Relaxed crystal structures

Pr3AsO6 (Cmc21), relaxed in r2SCAN:
{"group": "Cmc2_1", "cell": {"a": 9.244, "b": 11.571, "c": 6.147}, "sites": [["Pr", "4a", 0, 0.0976, 0], ["Pr", "8b", 0.1964, 0.3914, 0.0402], ["As", "4a", 0, 0.3262, 0.5947], ["O", "4a", 0, 0.2798, 0.1292], ["O", "4a", 0, 0.4571, 0.7622], ["O", "8b", 0.147, 0.2486, 0.7183], ["O", "8b", 0.1631, 0.0119, 0.268]]}

Pr3AsO6 (P21), relaxed in r2SCAN:
{"group": "P2_1", "cell": {"a": 7.484, "b": 6.083, "c": 7.334, "beta": 102.85}, "sites": [["Pr", "2a", 0.9067, 0, 0.1016], ["Pr", "2a", 0.7911, 0.0515, 0.5808], ["Pr", "2a", 0.407, 0.0273, 0.18], ["As", "2a", 0.7033, 0.5851, 0.3622], ["O", "2a", 0.7043, 0.1331, 0.2612], ["O", "2a", 0.5476, 0.7566, 0.4622], ["O", "2a", 0.9126, 0.7457, 0.4073], ["O", "2a", 0.6173, 0.6675, 0.127], ["O", "2a", 0.1568, 0.2691, 0.1734], ["O", "2a", 0.8276, 0.2632, 0.852]]}

TlPr23As8O48 (P1), relaxed in r2SCAN:
{"group": "P1", "cell": {"a": 11.62, "b": 9.156, "c": 12.021, "alpha": 90.23, "beta": 86.78, "gamma": 89.81}, "sites": [["Tl", "1a", 0.1618, 0.7353, 0.2659], ["Pr", "1a", 0.1534, 0.7343, 0.766], ["Pr", "1a", 0.8486, 0.2635, 0.0032], ["Pr", "1a", 0.85, 0.2573, 0.5024], ["Pr", "1a", 0.6547, 0.2622, 0.2663], ["Pr", "1a", 0.6533, 0.263, 0.7653], ["Pr", "1a", 0.3482, 0.7446, 0.0019], ["Pr", "1a", 0.3491, 0.7327, 0.5036], ["Pr", "1a", 0.1402, 0.0417, 0.0054], ["Pr", "1a", 0.1387, 0.0321, 0.5008], ["Pr", "1a", 0.8993, 1, 0.2289], ["Pr", "1a", 0.8959, 1.0039, 0.7328], ["Pr", "1a", 0.6426, 0.9609, 0.0059], ["Pr", "1a", 0.644, 0.9554, 0.5056], ["Pr", "1a", 0.3962, -0.0072, 0.2334], ["Pr", "1a", 0.3938, -0.0028, 0.7305], ["Pr", "1a", 0.1408, 0.4336, 0.0578], ["Pr", "1a", 0.1428, 0.4237, 0.5571], ["Pr", "1a", 0.8606, 0.5819, 0.2931], ["Pr", "1a", 0.8522, 0.5865, 0.7939], ["Pr", "1a", 0.6417, 0.5728, 0.0566], ["Pr", "1a", 0.6442, 0.5684, 0.5541], ["Pr", "1a", 0.3542, 0.4108, 0.2985], ["Pr", "1a", 0.3544, 0.4126, 0.7972], ["As", "1a", 0.0823, 0.2989, 0.3104], ["As", "1a", 0.0808, 0.3037, 0.8104], ["As", "1a", 0.9159, 0.7153, 0.0405], ["As", "1a", 0.9219, 0.7107, 0.5428], ["As", "1a", 0.5833, 0.6955, 0.3088], ["As", "1a", 0.5795, 0.6977, 0.8098], ["As", "1a", 0.4233, 0.289, 0.0456], ["As", "1a", 0.4234, 0.2854, 0.5462], ["O", "1a", -0.0047, 0.595, 0.126], ["O", "1a", 0.0039, 0.598, 0.6337], ["O", "1a", 0.9954, 0.4205, 0.3969], ["O", "1a", 0.9949, 0.429, 0.8946], ["O", "1a", 0.5032, 0.4049, 0.1375], ["O", "1a", 0.5054, 0.4006, 0.6369], ["O", "1a", 0.4986, 0.5709, 0.3946], ["O", "1a", 0.4942, 0.5746, 0.8958], ["O", "1a", 0.008, 0.1394, 0.3518], ["O", "1a", 0.0063, 0.1456, 0.8536], ["O", "1a", 0.9873, 0.8811, 0.0575], ["O", "1a", 0.9873, 0.8789, 0.5635], ["O", "1a", 0.5098, 0.8544, 0.3541], ["O", "1a", 0.5053, 0.8573, 0.853], ["O", "1a", 0.4926, 0.1228, 0.0679], ["O", "1a", 0.495, 0.12, 0.5654], ["O", "1a", 0.0105, 0.1997, 0.1057], ["O", "1a", 0.0135, 0.195, 0.6031], ["O", "1a", 0.9893, 0.7942, 0.3091], ["O", "1a", 0.9658, 0.7975, 0.8112], ["O", "1a", 0.5117, 0.803, 0.1037], ["O", "1a", 0.5129, 0.7982, 0.6029], ["O", "1a", 0.4675, 0.1985, 0.3144], ["O", "1a", 0.4665, 0.1992, 0.8145], ["O", "1a", 0.2, 0.2601, 0.3985], ["O", "1a", 0.1978, 0.2693, 0.9], ["O", "1a", 0.7937, 0.757, 0.1369], ["O", "1a", 0.7927, 0.7486, 0.63], ["O", "1a", 0.7039, 0.7297, 0.3948], ["O", "1a", 0.6976, 0.734, 0.898], ["O", "1a", 0.2945, 0.2568, 0.1332], ["O", "1a", 0.297, 0.245, 0.6353], ["O", "1a", 0.231, 0.5675, 0.4119], ["O", "1a", 0.2303, 0.5775, 0.9106], ["O", "1a", 0.7681, 0.4299, 0.1546], ["O", "1a", 0.7698, 0.4262, 0.6528], ["O", "1a", 0.7337, 0.4211, 0.4049], ["O", "1a", 0.7286, 0.4242, 0.9064], ["O", "1a", 0.2645, 0.583, 0.162], ["O", "1a", 0.2692, 0.5677, 0.6564], ["O", "1a", 0.2445, 0.905, 0.1263], ["O", "1a", 0.2425, 0.8943, 0.6267], ["O", "1a", 0.759, 0.0944, 0.3736], ["O", "1a", 0.7566, 0.0999, 0.8755], ["O", "1a", 0.7471, 0.1025, 0.1283], ["O", "1a", 0.7447, 0.0999, 0.6286], ["O", "1a", 0.2587, 0.8931, 0.3733], ["O", "1a", 0.2557, 0.9018, 0.8734]]}

Pr3AsO6 (Pc), no spin, relaxed in r2SCAN:
{"group": "Pc", "cell": {"a": 6.012, "b": 9.167, "c": 11.636, "beta": 93.06}, "sites": [["Pr", "2a", 0, 0.0028, 0], ["Pr", "2a", 0.065, 0.264, 0.2413], ["Pr", "2a", 0.1234, 0.4134, 0.5411], ["Pr", "2a", 0.54, 0.2616, 0.0459], ["Pr", "2a", 0.5463, 0.0418, 0.7519], ["Pr", "2a", 0.6447, 0.4294, 0.7525], ["As", "2a", 0.1526, 0.3028, 0.8141], ["As", "2a", 0.6229, 0.2856, 0.4721], ["O", "2a", 0.1616, 0.2012, 0.4285], ["O", "2a", 0.2393, 0.1437, 0.8874], ["O", "2a", 0.2842, 0.099, 0.1382], ["O", "2a", 0.3225, 0.4267, 0.9], ["O", "2a", 0.3293, 0.2677, 0.6957], ["O", "2a", 0.3462, 0.4233, 0.1651], ["O", "2a", 0.6652, 0.1198, 0.4021], ["O", "2a", 0.7393, 0.2011, 0.8818], ["O", "2a", 0.7909, 0.1026, 0.1503], ["O", "2a", 0.798, 0.2461, 0.6003], ["O", "2a", 0.8055, 0.4004, 0.3905], ["O", "2a", 0.8407, 0.4292, 0.1256]]}

Pr3AsO6 (Cc), relaxed in r2SCAN:
{"group": "Cc", "cell": {"a": 9.292, "b": 11.508, "c": 6.117, "beta": 85.09}, "sites": [["Pr", "4a", 0.2768, 0.104, 0.48], ["Pr", "4a", 0.6682, 0.1141, 0.5154], ["Pr", "4a", 0.9675, 0.0978, -0.041], ["As", "4a", 0.5022, 0.1763, 0.0453], ["O", "4a", 0.6273, 0.2558, 0.1951], ["O", "4a", 0.3398, 0.2475, 0.152], ["O", "4a", 0.4563, 0.2183, 0.5905], ["O", "4a", 0.4811, 0.0428, 0.2053], ["O", "4a", 0.8049, 0.0062, 0.2407], ["O", "4a", 0.131, -0.0184, 0.7131]]}
